Relaxed structures: F-43m BP(110) on Pm-3m SrTiO3(110)

3 cells of BP(110) on 2 of SrTiO3(110), with [1-1-2] along [1-10]; the film is strained by −0.5% and −0.5% in the plane and +0.3% along its normal. The learned potential PET-MAD placed the film on the substrate, for up to three pairs of terminations. DFT then relaxed up to 6 Å on each side of the interface, with the rest of the substrate held and the rest of the film rigid, and the same atoms of each slab alone.

The strained slab of F-43m BP(110) alone (42 B and 42 P atoms), relaxed in r2SCAN+rVV10:
84
Lattice="0 5.5182 0 -7.804 0 0 0 0 34.56" pbc="T T F"
P -5.273 1.555 6.698
P -0.07 3.395 6.698
P -2.672 5.234 6.697
B -3.427 1.406 7.18
B -6.028 3.246 7.179
B -0.826 5.085 7.18
B -5.881 0.693 8.44
P -0.016 0.711 8.449
B -0.678 2.533 8.44
P -2.617 2.55 8.449
P -5.218 4.39 8.449
B -3.28 4.372 8.44
P -5.232 1.611 10.049
P -0.029 3.451 10.049
P -2.631 5.29 10.049
B -3.282 1.611 10.068
B -5.883 3.451 10.068
B -0.68 5.29 10.069
B -5.879 0.697 11.661
P -0.027 0.695 11.664
P -2.628 2.534 11.664
B -0.676 2.536 11.661
P -5.23 4.374 11.664
B -3.278 4.376 11.661
P -5.231 1.612 13.265
B -3.279 1.615 13.266
B -5.88 3.454 13.266
P -0.029 3.452 13.265
P -2.63 5.291 13.265
B -0.678 5.294 13.266
B -5.88 0.695 14.87
P -0.029 0.693 14.87
P -2.63 2.532 14.87
B -0.678 2.534 14.87
P -5.231 4.371 14.87
B -3.279 4.374 14.87
P -5.231 1.612 16.475
B -3.279 1.615 16.475
B -5.88 3.454 16.475
P -0.029 3.452 16.475
P -2.63 5.291 16.475
B -0.678 5.294 16.475
B -5.88 0.695 18.08
P -0.029 0.693 18.08
P -2.63 2.532 18.08
B -0.678 2.534 18.08
P -5.231 4.371 18.08
B -3.279 4.374 18.08
P -5.231 1.612 19.684
B -3.279 1.615 19.685
B -5.88 3.454 19.685
P -0.029 3.452 19.684
P -2.63 5.291 19.684
B -0.678 5.294 19.685
B -5.88 0.695 21.289
P -0.029 0.693 21.289
P -2.63 2.532 21.289
B -0.678 2.534 21.289
P -5.231 4.371 21.289
B -3.279 4.374 21.289
P -5.231 1.612 22.894
B -3.279 1.615 22.894
B -5.88 3.454 22.894
P -0.029 3.452 22.894
P -2.63 5.291 22.894
B -0.678 5.294 22.894
B -5.88 0.693 24.488
P -0.03 0.689 24.503
P -2.631 2.529 24.503
B -0.678 2.533 24.488
P -5.233 4.368 24.503
B -3.279 4.372 24.488
P -5.215 1.634 26.101
B -3.276 1.616 26.127
B -5.877 3.455 26.127
P -0.012 3.473 26.101
P -2.614 5.312 26.101
B -0.674 5.295 26.127
B -6.021 0.5 27.378
B -0.818 2.34 27.378
B -3.419 4.179 27.378
P -0.06 0.651 27.855
P -2.662 2.49 27.855
P -5.263 4.33 27.855
